Relaxed structures from a DFT study of the reaction O-H* + Hf(NMe2)4 → O-Hf(NMe2)3* + HNMe2 (first ligand exchange) on GaN(0001), with OH on three in four of the top Ga atoms and H2O on the rest

They can include metastable forms and reference structures, such as a clean host or a free molecule. Learned potentials proposed many of the starting structures, and made any amorphous part.

A slab (Ga48H24N48O12), relaxed in r2SCAN+rVV10 with the first 57 atoms held:
132
Lattice="11.0056 0 0 -5.5028 9.5311 0 0 0 32.5" pbc="T T F"
H 1.828 0.011 6
H -0.904 1.588 6.001
H 1.827 3.166 6.001
H 7.331 3.188 6
H 4.599 4.765 6.001
H 7.33 6.343 6
H 1.828 6.365 6.001
H -0.904 7.942 6.001
H 1.828 9.52 6.001
N 7.339 0.003 7.021
N 4.586 1.588 6.954
N 10.085 1.588 7.021
N 1.836 3.18 7.021
N 7.339 3.174 7.02
N -0.917 4.766 6.954
N 4.582 4.765 7.021
N -3.667 6.357 7.02
N 1.836 6.351 7.021
N -0.921 7.942 7.021
N 4.586 7.943 6.954
N -3.667 9.528 7.02
Ga 3.708 0.068 7.604
Ga 0.917 1.588 7.64
Ga 6.341 1.589 7.604
Ga 3.708 3.109 7.604
Ga -1.795 3.245 7.604
Ga 0.839 4.766 7.604
Ga 6.42 4.765 7.64
Ga -1.795 6.286 7.604
Ga 3.708 6.422 7.604
Ga 0.917 7.943 7.641
Ga 6.342 7.943 7.604
Ga 3.708 9.463 7.604
N 3.668 0 9.56
N 9.171 0 9.56
N 0.917 1.589 9.56
N 6.42 1.589 9.56
N -1.834 3.177 9.56
N 3.668 3.177 9.56
N 0.917 4.766 9.56
N 6.42 4.766 9.56
N -1.834 6.354 9.56
N 3.668 6.354 9.56
N -4.586 7.943 9.56
N 0.917 7.943 9.56
Ga 1.834 0 10.198
Ga 7.337 0 10.198
Ga -0.917 1.589 10.198
Ga 4.586 1.589 10.198
Ga 1.834 3.177 10.198
Ga 7.337 3.177 10.198
Ga -0.917 4.766 10.198
Ga 4.586 4.766 10.198
Ga -3.669 6.354 10.198
Ga 1.834 6.354 10.198
Ga -0.917 7.943 10.198
Ga 4.586 7.943 10.198
N -0.913 1.602 12.133
N 1.836 3.172 12.144
N 7.335 3.163 12.143
N -0.916 4.775 12.141
N 4.587 4.769 12.142
N 7.339 6.341 12.134
N 1.828 6.356 12.142
N -0.913 7.942 12.145
N 4.585 7.955 12.136
N -3.667 9.526 12.132
N 1.824 9.527 12.149
N 4.588 1.59 12.153
Ga 9.168 0.022 12.772
Ga 0.918 1.576 12.78
Ga 6.418 1.581 12.822
Ga -1.833 3.191 12.792
Ga 3.671 3.178 12.785
Ga 0.913 4.764 12.788
Ga 6.428 4.753 12.783
Ga -1.836 6.358 12.803
Ga 3.665 6.368 12.764
Ga -4.579 7.931 12.768
Ga 0.914 7.938 12.816
Ga -1.836 9.528 12.791
N 9.179 0.041 14.706
N 0.928 1.568 14.713
N -1.833 3.204 14.725
N 6.422 4.735 14.716
N 0.921 4.752 14.736
N -1.849 6.361 14.746
N 3.676 6.387 14.709
N 6.424 7.918 14.701
N -1.846 9.53 14.725
N 6.411 1.567 14.792
N 3.672 3.198 14.752
N 0.917 7.921 14.768
Ga 1.825 3.161 15.304
Ga 4.599 4.793 15.284
Ga 4.597 7.981 15.265
Ga -0.905 1.626 15.365
Ga 4.563 1.578 15.39
Ga 7.353 3.163 15.402
Ga -0.921 4.78 15.403
Ga 1.848 6.335 15.389
Ga 7.324 6.337 15.381
Ga -0.934 7.947 15.399
Ga -3.672 9.508 15.373
Ga 1.857 9.506 15.403
O 4.236 1.659 17.21
O -0.658 1.837 17.173
O 1.918 2.853 17.225
O 7.592 3.251 17.219
O -0.752 5.106 17.201
O 4.613 5.069 17.2
O 2.197 6.106 17.186
O 6.98 6.247 17.2
O -1.01 8.172 17.217
O 4.658 8.234 17.187
O -3.968 9.385 17.194
O 2.245 9.367 17.2
H 2.765 2.306 17.396
H 3.746 5.534 17.426
H 5.433 5.631 17.395
H 3.827 8.746 17.421
H 5.51 8.753 17.386
H 1.112 2.34 17.487
H 4.286 0.766 17.585
H 9.502 2.066 17.586
H 7.472 5.491 17.558
H 1.445 5.673 17.615
H -0.977 7.307 17.649
H -3.343 8.75 17.574
H 6.881 2.821 17.708
H -1.03 4.35 17.729
H 1.566 8.876 17.679

A slab (C8Ga48H48HfN52O12), relaxed in r2SCAN+rVV10 with the first 57 atoms held:
169
Lattice="11.0056 0 0 -5.5028 9.5311 0 0 0 32.5" pbc="T T F"
H 1.828 0.011 6
H -0.904 1.588 6.001
H 1.827 3.166 6.001
H 7.331 3.188 6
H 4.599 4.765 6.001
H 7.33 6.343 6
H 1.828 6.365 6.001
H -0.904 7.942 6.001
H 1.828 9.52 6.001
N 7.339 0.003 7.021
N 4.586 1.588 6.954
N 10.085 1.588 7.021
N 1.836 3.18 7.021
N 7.339 3.174 7.02
N -0.917 4.766 6.954
N 4.582 4.765 7.021
N -3.667 6.357 7.02
N 1.836 6.351 7.021
N -0.921 7.942 7.021
N 4.586 7.943 6.954
N -3.667 9.528 7.02
Ga 3.708 0.068 7.604
Ga 0.917 1.588 7.64
Ga 6.341 1.589 7.604
Ga 3.708 3.109 7.604
Ga -1.795 3.245 7.604
Ga 0.839 4.766 7.604
Ga 6.42 4.765 7.64
Ga -1.795 6.286 7.604
Ga 3.708 6.422 7.604
Ga 0.917 7.943 7.641
Ga 6.342 7.943 7.604
Ga 3.708 9.463 7.604
N 3.668 0 9.56
N 9.171 0 9.56
N 0.917 1.589 9.56
N 6.42 1.589 9.56
N -1.834 3.177 9.56
N 3.668 3.177 9.56
N 0.917 4.766 9.56
N 6.42 4.766 9.56
N -1.834 6.354 9.56
N 3.668 6.354 9.56
N -4.586 7.943 9.56
N 0.917 7.943 9.56
Ga 1.834 0 10.198
Ga 7.337 0 10.198
Ga -0.917 1.589 10.198
Ga 4.586 1.589 10.198
Ga 1.834 3.177 10.198
Ga 7.337 3.177 10.198
Ga -0.917 4.766 10.198
Ga 4.586 4.766 10.198
Ga -3.669 6.354 10.198
Ga 1.834 6.354 10.198
Ga -0.917 7.943 10.198
Ga 4.586 7.943 10.198
N -0.913 1.604 12.137
N 1.835 3.17 12.136
N 7.335 3.163 12.15
N -0.923 4.766 12.146
N 4.588 4.769 12.139
N 7.336 6.342 12.138
N 1.831 6.354 12.134
N -0.914 7.938 12.142
N 4.578 7.958 12.134
N -3.657 9.53 12.129
N 7.327 0.006 12.153
N 4.594 1.587 12.156
Ga 9.168 0.026 12.777
Ga 0.92 1.575 12.781
Ga 6.417 1.589 12.842
Ga 3.67 3.175 12.777
Ga 9.167 3.183 12.813
Ga 6.425 4.75 12.785
Ga 0.913 4.761 12.775
Ga -1.835 6.354 12.802
Ga 3.665 6.365 12.761
Ga -4.584 7.944 12.75
Ga 0.917 7.938 12.799
Ga -1.826 9.525 12.803
N 9.179 0.044 14.718
N 0.937 1.562 14.708
N 3.669 3.192 14.726
N 6.413 4.734 14.723
N 0.918 4.753 14.713
N 3.676 6.382 14.707
N 0.925 7.92 14.734
N 6.411 7.945 14.675
N -1.82 9.519 14.742
N 6.417 1.582 14.835
N 9.158 3.186 14.762
N -1.855 6.351 14.751
Ga 1.827 3.166 15.292
Ga 4.585 4.778 15.285
Ga 7.303 6.353 15.327
Ga 4.596 7.975 15.254
Ga -0.89 1.617 15.399
Ga 4.561 1.583 15.423
Ga -0.919 4.773 15.395
Ga 1.839 6.335 15.367
Ga -0.916 7.931 15.414
Ga -3.655 9.499 15.372
Ga 1.85 9.497 15.38
Ga 7.341 3.18 15.461
O 6.847 6.216 17.108
O 4.069 1.647 17.186
O -0.508 1.817 17.172
O 1.89 2.883 17.196
O -0.689 4.951 17.208
O 4.492 5.007 17.21
O 2.166 6.093 17.174
O -0.76 7.907 17.227
O 4.513 8.213 17.196
O -3.813 9.13 17.173
O 2.16 9.272 17.194
H 2.783 2.344 17.35
O 7.315 3.419 17.32
H 1.053 2.352 17.396
H 3.597 5.48 17.383
H 5.278 5.584 17.433
H 3.605 8.668 17.369
H 7.25 4.389 17.461
H -0.803 6.991 17.541
H 5.257 8.785 17.491
H -0.706 4.071 17.607
H 1.41 5.634 17.573
H -3.923 7.045 17.554
H 1.451 8.722 17.564
H -3.029 9.44 17.647
H 4.752 1.798 17.921
H 9.798 1.877 17.911
H -0.611 9.38 19.022
H -1.99 5.646 19.073
N 9.136 1.973 19.438
H -3.149 6.919 19.431
H 6.56 0.061 19.53
N 5.439 1.857 19.461
H 3.198 9.442 19.487
H 10.425 0.304 19.556
C 5.538 0.416 19.703
H 0.123 2.676 19.663
Hf 7.246 2.924 19.667
H 3.966 3.356 19.66
H 5.552 6.323 19.721
H 3.355 1.711 19.786
H -1.115 3.921 19.826
N 7.169 4.959 19.823
C -2.773 5.942 19.771
C 9.424 0.62 19.891
C 4.201 2.362 20.048
C -0.89 2.873 20.048
C 5.965 5.542 20.381
H 5.19 4.788 20.534
H 5.269 0.157 20.735
H -2.321 6.117 20.761
H 9.416 0.541 20.987
H 4.254 2.411 21.145
H -0.861 2.769 21.142
H 6.15 6.013 21.358
H 7.114 0.642 21.718
N 7.31 2.748 21.727
H 7.743 4.743 22.228
C 7.178 1.478 22.414
C 7.562 3.783 22.707
H 8.041 1.286 23.072
H 6.281 1.445 23.055
H 8.443 3.543 23.324
H 6.717 3.902 23.405

A slab (C8Ga48H48HfN52O12), relaxed in r2SCAN+rVV10 with the first 57 atoms held:
169
Lattice="11.0056 0 0 -5.5028 9.5311 0 0 0 32.5" pbc="T T F"
H 1.828 0.011 6
H -0.904 1.588 6.001
H 1.827 3.166 6.001
H 7.331 3.188 6
H 4.599 4.765 6.001
H 7.33 6.343 6
H 1.828 6.365 6.001
H -0.904 7.942 6.001
H 1.828 9.52 6.001
N 7.339 0.003 7.021
N 4.586 1.588 6.954
N 10.085 1.588 7.021
N 1.836 3.18 7.021
N 7.339 3.174 7.02
N -0.917 4.766 6.954
N 4.582 4.765 7.021
N -3.667 6.357 7.02
N 1.836 6.351 7.021
N -0.921 7.942 7.021
N 4.586 7.943 6.954
N -3.667 9.528 7.02
Ga 3.708 0.068 7.604
Ga 0.917 1.588 7.64
Ga 6.341 1.589 7.604
Ga 3.708 3.109 7.604
Ga -1.795 3.245 7.604
Ga 0.839 4.766 7.604
Ga 6.42 4.765 7.64
Ga -1.795 6.286 7.604
Ga 3.708 6.422 7.604
Ga 0.917 7.943 7.641
Ga 6.342 7.943 7.604
Ga 3.708 9.463 7.604
N 3.668 0 9.56
N 9.171 0 9.56
N 0.917 1.589 9.56
N 6.42 1.589 9.56
N -1.834 3.177 9.56
N 3.668 3.177 9.56
N 0.917 4.766 9.56
N 6.42 4.766 9.56
N -1.834 6.354 9.56
N 3.668 6.354 9.56
N -4.586 7.943 9.56
N 0.917 7.943 9.56
Ga 1.834 0 10.198
Ga 7.337 0 10.198
Ga -0.917 1.589 10.198
Ga 4.586 1.589 10.198
Ga 1.834 3.177 10.198
Ga 7.337 3.177 10.198
Ga -0.917 4.766 10.198
Ga 4.586 4.766 10.198
Ga -3.669 6.354 10.198
Ga 1.834 6.354 10.198
Ga -0.917 7.943 10.198
Ga 4.586 7.943 10.198
N -0.917 1.609 12.137
N 1.838 3.174 12.138
N 7.334 3.165 12.144
N 4.592 4.773 12.141
N 7.34 6.34 12.137
N 1.829 6.354 12.139
N -0.913 7.937 12.145
N 4.583 7.958 12.137
N -3.669 9.526 12.125
N 1.829 9.528 12.148
N 4.59 1.589 12.151
N -0.923 4.768 12.152
Ga 9.172 0.026 12.779
Ga 0.918 1.578 12.772
Ga 6.422 1.582 12.819
Ga 3.675 3.182 12.773
Ga 9.16 3.187 12.815
Ga 0.913 4.763 12.784
Ga 6.43 4.752 12.794
Ga -1.838 6.355 12.81
Ga 3.665 6.369 12.764
Ga -4.58 7.933 12.765
Ga 0.917 7.938 12.808
Ga -1.839 9.525 12.781
N 9.188 0.05 14.72
N 0.933 1.572 14.694
N 3.681 3.201 14.733
N 6.426 4.733 14.731
N 0.922 4.752 14.729
N 3.675 6.388 14.709
N 6.426 7.92 14.691
N -1.852 9.521 14.712
N 6.417 1.566 14.783
N 9.144 3.198 14.769
N -1.848 6.358 14.765
N 0.922 7.923 14.755
Ga 4.561 1.573 15.35
Ga 1.839 3.163 15.287
Ga 4.597 4.792 15.291
Ga 4.604 7.978 15.264
Ga -0.892 1.632 15.387
Ga -0.918 4.778 15.4
Ga 1.846 6.337 15.384
Ga 7.322 6.337 15.393
Ga -0.925 7.952 15.384
Ga -3.679 9.512 15.366
Ga 1.857 9.508 15.393
Ga 7.327 3.16 15.456
O -0.452 1.937 17.135
O 4.264 1.645 17.163
O 1.897 2.872 17.196
O -0.78 4.997 17.217
O 4.628 5.098 17.195
O 2.166 6.144 17.191
O 6.841 6.351 17.165
O -0.956 8.187 17.204
O 4.635 8.251 17.185
O 2.227 9.348 17.197
O -3.96 9.387 17.194
O 7.186 3.11 17.322
H 5.48 5.693 17.325
H 2.715 2.315 17.382
H 1.018 2.35 17.357
H 3.774 5.57 17.422
H 3.791 8.756 17.4
H 5.485 8.767 17.385
H 4.303 0.745 17.526
H 6.372 2.618 17.544
H -3.39 8.685 17.538
H -0.669 4.12 17.607
H 1.428 5.672 17.6
H 1.551 8.821 17.642
H -0.905 7.338 17.661
H -1.085 2.065 17.92
H 7.333 5.841 17.871
H 5.448 0.291 19.221
H -2.536 7.338 19.232
H -1.347 6.035 19.325
H 8.901 0.251 19.376
N 9.438 2.283 19.495
H 4.302 3.713 19.527
H 10.626 0.541 19.608
H 3.769 2.044 19.57
H 0.494 2.781 19.569
N 7.665 5.416 19.56
H 6.066 6.811 19.603
Hf 7.615 3.331 19.732
C -2.287 6.396 19.744
N 5.85 2.305 19.77
C 9.621 0.889 19.888
H -0.596 4.134 19.869
H 7.025 0.565 19.964
C 5.977 0.877 19.988
C 4.49 2.749 20.002
C -0.458 3.061 20.044
H 5.627 5.176 20.092
C 6.426 5.924 20.145
H -2.133 6.647 20.803
H 5.574 0.567 20.965
H 9.511 0.751 20.974
H 4.262 2.835 21.076
H -0.344 2.911 21.125
H 6.554 6.191 21.203
N 7.691 3.404 21.793
H -1.718 4.789 21.823
H 6.114 2.099 22.27
C -2.388 4.263 22.503
C 6.852 2.729 22.76
H 8.087 5.024 23.099
H -1.761 3.695 23.208
H 7.443 2.095 23.44
H 6.313 3.451 23.395

A slab (C8Ga48H48HfN52O12), relaxed in r2SCAN+rVV10 with the first 57 atoms held:
169
Lattice="11.0056 0 0 -5.5028 9.5311 0 0 0 32.5" pbc="T T F"
H 1.828 0.011 6
H -0.904 1.588 6.001
H 1.827 3.166 6.001
H 7.331 3.188 6
H 4.599 4.765 6.001
H 7.33 6.343 6
H 1.828 6.365 6.001
H -0.904 7.942 6.001
H 1.828 9.52 6.001
N 7.339 0.003 7.021
N 4.586 1.588 6.954
N 10.085 1.588 7.021
N 1.836 3.18 7.021
N 7.339 3.174 7.02
N -0.917 4.766 6.954
N 4.582 4.765 7.021
N -3.667 6.357 7.02
N 1.836 6.351 7.021
N -0.921 7.942 7.021
N 4.586 7.943 6.954
N -3.667 9.528 7.02
Ga 3.708 0.068 7.604
Ga 0.917 1.588 7.64
Ga 6.341 1.589 7.604
Ga 3.708 3.109 7.604
Ga -1.795 3.245 7.604
Ga 0.839 4.766 7.604
Ga 6.42 4.765 7.64
Ga -1.795 6.286 7.604
Ga 3.708 6.422 7.604
Ga 0.917 7.943 7.641
Ga 6.342 7.943 7.604
Ga 3.708 9.463 7.604
N 3.668 0 9.56
N 9.171 0 9.56
N 0.917 1.589 9.56
N 6.42 1.589 9.56
N -1.834 3.177 9.56
N 3.668 3.177 9.56
N 0.917 4.766 9.56
N 6.42 4.766 9.56
N -1.834 6.354 9.56
N 3.668 6.354 9.56
N -4.586 7.943 9.56
N 0.917 7.943 9.56
Ga 1.834 0 10.198
Ga 7.337 0 10.198
Ga -0.917 1.589 10.198
Ga 4.586 1.589 10.198
Ga 1.834 3.177 10.198
Ga 7.337 3.177 10.198
Ga -0.917 4.766 10.198
Ga 4.586 4.766 10.198
Ga -3.669 6.354 10.198
Ga 1.834 6.354 10.198
Ga -0.917 7.943 10.198
Ga 4.586 7.943 10.198
N -0.912 1.6 12.124
N 1.837 3.176 12.137
N 7.331 3.161 12.143
N -0.92 4.777 12.141
N 4.584 4.769 12.14
N 7.338 6.342 12.132
N 1.829 6.365 12.14
N -0.911 7.942 12.15
N 4.588 7.953 12.133
N -3.659 9.524 12.137
N 4.585 1.583 12.162
N 1.822 9.528 12.154
Ga 9.171 0.019 12.767
Ga 0.918 1.578 12.77
Ga 6.414 1.581 12.83
Ga -1.833 3.184 12.778
Ga 3.67 3.177 12.783
Ga 0.916 4.771 12.772
Ga 6.425 4.756 12.777
Ga -1.841 6.362 12.806
Ga 3.664 6.37 12.766
Ga -4.579 7.932 12.772
Ga 0.912 7.941 12.83
Ga -1.831 9.518 12.815
N 9.188 0.039 14.692
N 0.931 1.575 14.692
N -1.834 3.189 14.709
N 3.665 3.196 14.749
N 6.416 4.739 14.707
N 0.924 4.769 14.71
N 3.675 6.389 14.71
N 6.426 7.921 14.703
N 6.402 1.573 14.811
N -1.858 6.365 14.75
N 0.915 7.928 14.789
N -1.831 9.507 14.774
Ga 1.813 3.174 15.281
Ga -0.917 4.768 15.346
Ga 4.594 4.791 15.28
Ga 4.599 7.981 15.275
Ga -0.896 1.615 15.364
Ga 4.55 1.584 15.409
Ga 7.354 3.17 15.376
Ga 1.851 6.341 15.399
Ga 7.312 6.343 15.393
Ga -3.675 9.512 15.375
Ga 1.87 9.514 15.413
Ga -0.923 7.926 15.455
O -0.638 5.04 17.135
O -4.068 9.428 17.146
O 4.144 1.693 17.215
O -0.642 1.877 17.171
O 1.774 2.958 17.211
O 7.62 3.366 17.197
O 4.569 5.042 17.201
O 2.196 6.063 17.193
O 6.974 6.14 17.203
O 4.657 8.236 17.182
O 2.363 9.422 17.16
O -0.904 7.783 17.326
H 2.578 2.401 17.429
H 0.91 2.471 17.413
H 7.311 5.25 17.428
H 3.678 5.501 17.401
H 5.37 5.622 17.401
H -0.853 6.8 17.441
H 3.811 8.777 17.375
H 5.523 8.76 17.362
H 9.554 2.248 17.549
H 4.006 0.827 17.629
H 1.461 5.578 17.596
H 6.955 2.91 17.726
H -1.298 4.625 17.701
H -3.36 9.373 17.847
H 1.691 9.232 17.877
H 7.413 1.563 19.096
H -3.633 7.512 19.169
H 5.648 1.608 19.254
N -2.569 9.328 19.409
H -1.813 4.307 19.472
H 0.573 4.659 19.533
N 1.031 9.225 19.481
C 6.558 1.144 19.648
H -2.91 5.69 19.6
H 1.746 1.522 19.661
H 2.435 7.658 19.665
Hf -0.799 8.203 19.699
H -4.621 8.864 19.676
H 3.486 1.797 19.821
C -3.636 8.397 19.81
H 3.12 9.269 19.782
N -0.875 6.166 19.865
C 2.684 1.088 20.039
C -1.992 5.261 19.999
C 2.249 8.659 20.059
C 0.36 5.495 20.218
H 1.211 6.18 20.175
H 6.681 1.449 20.696
H -3.553 8.101 20.868
H -2.176 4.981 21.05
H 2.586 1.004 21.129
H 0.329 5.084 21.239
H 2.208 8.611 21.156
H 4.938 0.972 21.709
N -0.824 8.405 21.755
H -1.206 6.414 22.307
C 4.893 0.145 22.419
C -1.031 7.386 22.762
H 5.829 0.153 23
H 4.08 0.371 23.126
H -0.161 7.296 23.433
H -1.895 7.622 23.403

A slab (C8Ga48H48HfN52O12), relaxed in r2SCAN+rVV10 with the first 57 atoms held:
169
Lattice="11.0056 0 0 -5.5028 9.5311 0 0 0 32.5" pbc="T T F"
H 1.828 0.011 6
H -0.904 1.588 6.001
H 1.827 3.166 6.001
H 7.331 3.188 6
H 4.599 4.765 6.001
H 7.33 6.343 6
H 1.828 6.365 6.001
H -0.904 7.942 6.001
H 1.828 9.52 6.001
N 7.339 0.003 7.021
N 4.586 1.588 6.954
N 10.085 1.588 7.021
N 1.836 3.18 7.021
N 7.339 3.174 7.02
N -0.917 4.766 6.954
N 4.582 4.765 7.021
N -3.667 6.357 7.02
N 1.836 6.351 7.021
N -0.921 7.942 7.021
N 4.586 7.942 6.954
N -3.667 9.528 7.02
Ga 3.708 0.068 7.604
Ga 0.917 1.588 7.64
Ga 6.341 1.589 7.604
Ga 3.708 3.109 7.604
Ga -1.795 3.245 7.604
Ga 0.839 4.766 7.604
Ga 6.42 4.765 7.64
Ga -1.795 6.286 7.604
Ga 3.708 6.422 7.604
Ga 0.917 7.942 7.64
Ga 6.342 7.943 7.604
Ga 3.708 9.463 7.604
N 3.668 0 9.56
N 9.171 0 9.56
N 0.917 1.588 9.56
N 6.42 1.588 9.56
N -1.834 3.177 9.56
N 3.668 3.177 9.56
N 0.917 4.766 9.56
N 6.42 4.766 9.56
N -1.834 6.354 9.56
N 3.668 6.354 9.56
N -4.586 7.943 9.56
N 0.917 7.943 9.56
Ga 1.834 0 10.198
Ga 7.337 0 10.198
Ga -0.917 1.588 10.198
Ga 4.586 1.588 10.198
Ga 1.834 3.177 10.198
Ga 7.337 3.177 10.198
Ga -0.917 4.766 10.198
Ga 4.586 4.766 10.198
Ga -3.668 6.354 10.198
Ga 1.834 6.354 10.198
Ga -0.917 7.943 10.198
Ga 4.586 7.943 10.198
N -0.918 1.607 12.138
N 1.841 3.176 12.139
N 7.33 3.169 12.147
N 4.592 4.776 12.142
N 7.341 6.335 12.141
N 1.827 6.355 12.142
N -0.916 7.939 12.14
N 4.579 7.95 12.135
N -3.669 9.529 12.122
N 1.83 9.529 12.145
N 4.595 1.589 12.153
N -0.92 4.764 12.151
Ga 6.423 7.934 12.75
Ga 9.171 0.019 12.772
Ga 0.919 1.582 12.765
Ga 6.429 1.583 12.822
Ga 3.682 3.187 12.779
Ga 9.156 3.187 12.811
Ga 0.915 4.763 12.787
Ga 6.421 4.751 12.813
Ga -1.832 6.353 12.802
Ga 3.661 6.36 12.782
Ga 0.914 7.943 12.803
Ga -1.838 9.528 12.775
N 9.187 0.037 14.71
N 0.931 1.578 14.693
N 3.691 3.2 14.728
N 0.923 4.747 14.738
N 3.658 6.382 14.729
N 0.909 7.937 14.743
N 6.423 7.929 14.67
N -1.855 9.526 14.707
N 6.434 1.567 14.795
N 9.141 3.195 14.767
N 6.42 4.734 14.757
N -1.831 6.356 14.755
Ga 4.57 1.576 15.33
Ga 1.855 3.161 15.272
Ga 4.604 7.963 15.257
Ga -3.683 9.513 15.348
Ga -0.898 1.619 15.353
Ga -0.92 4.775 15.403
Ga 4.591 4.797 15.399
Ga 1.828 6.349 15.387
Ga 7.334 6.347 15.354
Ga -0.93 7.96 15.38
Ga 1.862 9.498 15.403
Ga 7.331 3.169 15.467
O -0.502 1.909 17.122
O 4.349 1.617 17.162
O 1.988 2.824 17.195
O -0.798 4.811 17.243
O 4.62 5.013 17.219
O 1.868 6.308 17.227
O 7.132 6.395 17.168
O -1.065 8.194 17.202
O 4.706 8.264 17.169
O 2.233 9.252 17.207
O -3.945 9.391 17.189
H 2.842 2.296 17.35
H 6.225 6.067 17.34
H 5.571 8.791 17.332
H 1.186 2.267 17.4
O 7.179 3.01 17.374
H 3.865 8.77 17.384
H 4.398 0.705 17.497
H 6.337 2.524 17.49
H -0.636 3.879 17.469
H 3.786 5.44 17.483
H 1.139 5.736 17.519
H 1.783 8.443 17.504
H -3.377 8.667 17.498
H -0.821 7.389 17.673
H 9.854 1.761 17.851
H 7.821 5.416 18.398
H 4.528 3.533 19.088
H 0.465 1.899 19.449
N 7.856 5.188 19.415
H 3.792 2.001 19.517
H 5.742 5.252 19.47
H -1.08 5.564 19.55
H 3.03 9.366 19.53
N 9.371 1.766 19.609
H -2.108 7.003 19.648
H 4.791 9.403 19.593
H 5.294 0.061 19.721
Hf 7.675 2.956 19.683
H 6.526 6.807 19.736
C 4.557 2.724 19.82
H -0.334 3.436 19.769
N 5.866 2.093 19.859
C 9.383 0.356 19.971
C -0.362 2.365 19.999
C 6.591 5.737 19.955
C -2.013 5.955 19.953
C 5.805 0.753 20.408
H 6.806 0.354 20.593
H 4.263 3.115 20.807
H 6.552 5.571 21.031
H -2.01 5.903 21.04
H 9.367 0.215 21.062
H -0.158 2.236 21.069
H 5.27 0.733 21.369
N 7.76 3.286 21.731
H -1.222 3.908 21.829
H 5.752 2.834 22.177
C -2.077 3.717 22.475
C 6.658 3.181 22.666
H -2.278 4.646 23.035
H 6.437 4.15 23.146
H 9.234 2.966 23.219
H 6.895 2.481 23.483

A slab (C6Ga48H41HfN51O12), relaxed in r2SCAN+rVV10 with the first 57 atoms held:
159
Lattice="11.0056 0 0 -5.5028 9.5311 0 0 0 32.5" pbc="T T F"
H 1.828 0.011 6
H -0.904 1.588 6.001
H 1.827 3.166 6.001
H 7.331 3.188 6
H 4.599 4.765 6.001
H 7.33 6.343 6
H 1.828 6.365 6.001
H -0.904 7.942 6.001
H 1.828 9.52 6.001
N 7.339 0.003 7.021
N 4.586 1.588 6.954
N 10.085 1.588 7.021
N 1.836 3.18 7.021
N 7.339 3.174 7.02
N -0.917 4.766 6.954
N 4.582 4.765 7.021
N -3.667 6.357 7.02
N 1.836 6.351 7.021
N -0.921 7.942 7.021
N 4.586 7.943 6.954
N -3.667 9.528 7.02
Ga 3.708 0.068 7.604
Ga 0.917 1.588 7.64
Ga 6.341 1.589 7.604
Ga 3.708 3.109 7.604
Ga -1.795 3.245 7.604
Ga 0.839 4.766 7.604
Ga 6.42 4.765 7.64
Ga -1.795 6.286 7.604
Ga 3.708 6.422 7.604
Ga 0.917 7.943 7.641
Ga 6.342 7.943 7.604
Ga 3.708 9.463 7.604
N 3.668 0 9.56
N 9.171 0 9.56
N 0.917 1.589 9.56
N 6.42 1.589 9.56
N -1.834 3.177 9.56
N 3.668 3.177 9.56
N 0.917 4.766 9.56
N 6.42 4.766 9.56
N -1.834 6.354 9.56
N 3.668 6.354 9.56
N -4.586 7.943 9.56
N 0.917 7.943 9.56
Ga 1.834 0 10.198
Ga 7.337 0 10.198
Ga -0.917 1.589 10.198
Ga 4.586 1.589 10.198
Ga 1.834 3.177 10.198
Ga 7.337 3.177 10.198
Ga -0.917 4.766 10.198
Ga 4.586 4.766 10.198
Ga -3.669 6.354 10.198
Ga 1.834 6.354 10.198
Ga -0.917 7.943 10.198
Ga 4.586 7.943 10.198
N 1.826 0.001 12.142
N -0.917 1.597 12.135
N 4.589 1.587 12.139
N 1.833 3.169 12.138
N 7.33 3.166 12.133
N -0.91 4.776 12.145
N 4.584 4.777 12.142
N -3.66 6.35 12.139
N 1.836 6.354 12.145
N -0.92 7.942 12.143
N 4.587 7.945 12.149
N 1.832 9.521 12.14
Ga 3.663 0.002 12.784
Ga 9.173 0.009 12.775
Ga 0.911 1.588 12.792
Ga 6.419 1.575 12.792
Ga -1.84 3.191 12.772
Ga 3.673 3.177 12.771
Ga 0.926 4.761 12.793
Ga 6.426 4.761 12.776
Ga -1.832 6.357 12.813
Ga 3.665 6.365 12.806
Ga -4.581 7.933 12.793
Ga 0.91 7.934 12.794
N 3.653 0.011 14.716
N 9.175 0.028 14.718
N 0.896 1.59 14.743
N 3.677 3.18 14.707
N 9.154 3.205 14.699
N 0.945 4.748 14.739
N 6.43 4.749 14.698
N -4.57 7.92 14.735
N 0.908 7.927 14.732
N 6.416 1.552 14.751
N -1.825 6.359 14.775
N 3.671 6.376 14.774
Ga -0.938 1.625 15.319
Ga 4.603 4.763 15.31
Ga 1.842 9.497 15.337
Ga 4.57 1.59 15.359
Ga 1.855 3.162 15.361
Ga 7.322 3.169 15.36
Ga -0.901 4.762 15.37
Ga 1.826 6.345 15.404
Ga 7.337 6.329 15.408
Ga -0.928 7.97 15.391
Ga 4.616 7.967 15.375
Ga -3.675 9.521 15.363
O 4.739 4.591 17.148
O 1.642 0.167 17.182
O 4.525 1.633 17.216
O -1.144 1.984 17.228
O 2.041 2.91 17.212
O 7.544 2.954 17.17
O -0.792 4.555 17.203
O 7.072 6.194 17.218
O 1.552 6.493 17.222
O -1.004 8.341 17.193
O 4.528 8.283 17.189
O 2.153 9.073 17.213
H 1.859 1.941 17.34
H 3.177 8.902 17.342
H 8.861 2.213 17.363
H -0.787 2.926 17.371
H 5.529 5.119 17.412
H 1.795 8.143 17.38
H 4.563 0.705 17.521
H -0.023 5.049 17.528
H 5.341 8.71 17.51
H -3.229 5.683 17.637
H 6.741 2.887 17.721
H -0.532 7.692 17.727
H -3.198 9.178 17.657
H 2.111 5.915 17.831
Hf 3.742 3.25 18.654
H 4.473 6.433 18.955
H 0.801 1.959 19.052
N 2.864 5.092 19.25
H 7.218 1.669 19.439
H 5.608 0.944 19.547
N 5.609 3.057 19.542
C 3.625 6.279 19.622
H 3.003 7.185 19.551
H 7.453 4.087 19.705
H 0.994 4.228 19.71
H 6.017 5.118 19.766
C 1.318 1.628 19.949
C 6.22 1.783 19.886
H 1.22 0.534 20.003
N 2.712 2.042 19.976
H 1.084 5.976 19.978
C 6.414 4.147 20.067
C 1.647 5.032 20.053
H 3.991 6.227 20.658
H 0.776 2.039 20.815
H 6.346 1.678 20.974
H 1.854 4.862 21.12
H 6.453 4.13 21.166
H 3.3 0.525 21.348
C 3.266 1.622 21.257
H 4.271 2.01 21.402
H 2.643 1.99 22.085
